Relaxed structures from a DFT study of Si on Ga's site next to Si on Ga's site in InGaZnO4 (P2/m); Ga and Zn ordered in rows

They can include metastable forms, forms that only their symmetry keeps from distorting, and reference structures, such as a clean host or a free molecule. Many lattices were held, and may come from another functional. Learned potentials proposed many of the starting structures, and made any amorphous part.

A supercell with the defect (22 Ga, 24 In, 96 O, 2 Si and 24 Zn atoms, charge +2), relaxed in r2SCAN:
168
Lattice="-6.6269 -7.6318 8.5523 -6.6422 7.5823 -8.6074 -3.3892 -9.5682 -8.6349" pbc="T T T"
O -9.96 -1.643 -14.88
O -13.323 -5.792 -12.86
O -6.717 -5.77 -12.819
O -8.376 -2.874 -12.81
O -10.004 -5.787 -12.69
O -11.624 -2.909 -12.694
O -10.052 -0.095 -12.73
O -8.306 2.792 -12.607
In -11.677 -4.848 -11.69
In -8.353 -4.833 -11.694
In -10.014 -2.013 -11.565
In -6.688 -1.96 -11.627
In -8.305 0.911 -11.536
O -11.732 -6.784 -10.682
O -6.71 -3.894 -10.658
O -8.371 -1.03 -10.622
O -8.343 -6.744 -10.543
O -10.005 -3.921 -10.538
Zn -4.974 -6.761 -8.764
Zn -11.703 -6.732 -8.708
Zn -13.332 -3.938 -8.717
Zn -6.673 -3.901 -8.671
Ga -13.418 -9.568 -8.643
Ga -6.699 -9.574 -8.616
Ga -8.349 -6.739 -8.601
Ga -10.01 -3.896 -8.586
Ga -11.681 -1.046 -8.58
Zn -8.325 -1.029 -8.63
Ga -5.014 -1.03 -8.568
Ga -8.3 4.745 -8.567
O -13.654 -7.579 -8.5
Ga -6.654 1.86 -8.543
O -6.683 -7.678 -8.367
O -8.389 -4.857 -8.388
O -10.052 -2.011 -8.427
O -6.698 3.755 -8.368
O -9.986 -7.64 -8.317
O -11.625 -4.813 -8.319
O -6.618 -1.971 -8.283
O -8.269 0.922 -8.29
O -4.981 -4.878 -8.232
O -6.733 -9.595 -6.461
O -13.382 -9.528 -6.549
O -8.374 -6.766 -6.466
O -10.047 -3.909 -6.461
O -3.324 -3.925 -6.5
O -11.697 -1.066 -6.479
O -9.974 -9.55 -6.393
O -11.675 -6.727 -6.414
O -13.317 -3.913 -6.415
O -8.257 -0.991 -6.359
O -5.028 -1.04 -6.444
O -6.684 1.854 -6.439
O -8.321 4.744 -6.436
O -4.705 -6.828 -6.282
O -6.57 -3.87 -6.322
O -9.902 1.891 -6.343
O -4.94 4.835 -6.296
Ga -14.983 -10.472 -6.191
Ga -8.351 -10.508 -6.191
Ga -10.01 -7.667 -6.176
O -15.236 -6.894 -6.187
Ga -11.66 -4.83 -6.164
Ga -8.283 0.903 -6.154
Zn -11.693 -10.504 -6.11
Zn -5.021 -10.472 -6.068
Zn -6.655 -7.675 -6.074
Zn -8.32 -4.818 -6.084
Ga -4.942 -4.84 -6.141
Zn -9.977 -1.968 -6.071
Ga -6.636 -1.972 -6.139
Zn -3.33 -1.971 -6.059
Zn -4.985 0.906 -6.054
Zn -13.384 -7.645 -6.017
Zn -6.626 3.797 -6.04
Si -3.343 -7.638 -5.78
O -9.989 -13.376 -4.161
O -8.355 -10.485 -4.242
O -10.016 -7.662 -4.237
O -11.658 -4.819 -4.227
O -4.974 -4.845 -4.211
O -13.295 -1.994 -4.25
O -6.656 -1.948 -4.2
O -8.275 0.89 -4.212
O -11.65 -10.513 -4.123
O -13.306 -7.66 -4.06
O -6.627 -7.623 -4.101
O -8.307 -4.787 -4.103
O -3.325 -1.951 -4.077
O -9.946 -1.925 -4.093
O -11.592 0.921 -4.136
O -4.972 0.923 -4.07
In -11.672 -12.446 -3.152
In -8.345 -12.394 -3.217
In -9.918 1.847 -3.184
In -10.007 -9.574 -3.086
In -6.682 -9.558 -3.093
In -11.639 -6.717 -3.071
In -8.342 -6.706 -3.106
In -13.285 -3.858 -3.063
In -9.98 -3.849 -3.085
In -6.663 -3.845 -3.098
In -11.631 -1 -3.126
In -8.307 -0.994 -3.05
In -4.99 -0.989 -3.06
In -1.685 -0.979 -3.085
In -3.332 1.879 -3.076
In -5.052 -6.686 -2.962
In -3.34 -3.839 -3.021
In -6.628 1.868 -3.04
O -11.68 -14.38 -2.17
O -8.308 -14.313 -2.052
O -6.735 -11.498 -2.089
O -8.356 -8.62 -2.091
O -9.999 -5.762 -2.077
O -11.645 -2.887 -2.071
O -5.025 -2.913 -2.055
O -9.984 -11.533 -1.969
O -11.643 -8.637 -1.961
O -3.377 -5.76 -2.011
O -6.663 -0.051 -2.044
O -5.037 -8.615 -1.922
O -13.268 -5.753 -1.933
O -6.695 -5.728 -1.932
O -8.315 -2.891 -1.947
O -1.675 -2.844 -1.899
O -9.996 0.006 -1.937
O -3.312 -0.019 -1.92
Si -8.375 -14.351 -0.395
Zn -8.344 -8.63 -0.105
Zn -9.99 -5.743 -0.096
Zn -11.639 -2.866 -0.09
Zn -4.997 -2.865 -0.077
Zn -6.654 -0.02 -0.065
O -9.751 -15.144 -0.041
Ga -10.004 -11.566 -0.034
Ga -6.687 -5.74 0.013
Zn -3.339 -5.729 -0.023
Ga -8.337 -2.868 -0.008
O -8.4 -12.763 0.099
O -10.03 -9.673 0.15
O -11.675 -6.772 0.179
O -5.067 -6.728 0.196
O -6.714 -3.846 0.213
O -8.402 -0.968 0.175
O -6.649 -9.583 0.289
O -8.288 -6.689 0.292
O -9.945 -3.798 0.297
O -3.275 -3.772 0.332
O -4.924 -0.926 0.314
O -1.654 -0.926 0.269
O -11.647 -0.912 0.353
O -6.699 -5.762 2.143
O -8.354 -2.867 2.135
O -8.273 -8.593 2.22
O -9.923 -5.7 2.226
O -4.919 -2.825 2.28
Ga -6.671 -9.584 2.416
Ga -8.316 -6.7 2.395
Ga -9.957 -3.81 2.424
Ga -3.289 -3.789 2.434
Zn -4.984 -6.693 2.485
Zn -6.646 -3.809 2.48
Zn -8.327 -12.503 2.594
O -8.329 -6.716 4.337
In -6.664 -5.749 5.388
O -6.665 -7.63 6.459
Zn -6.631 -7.55 8.418
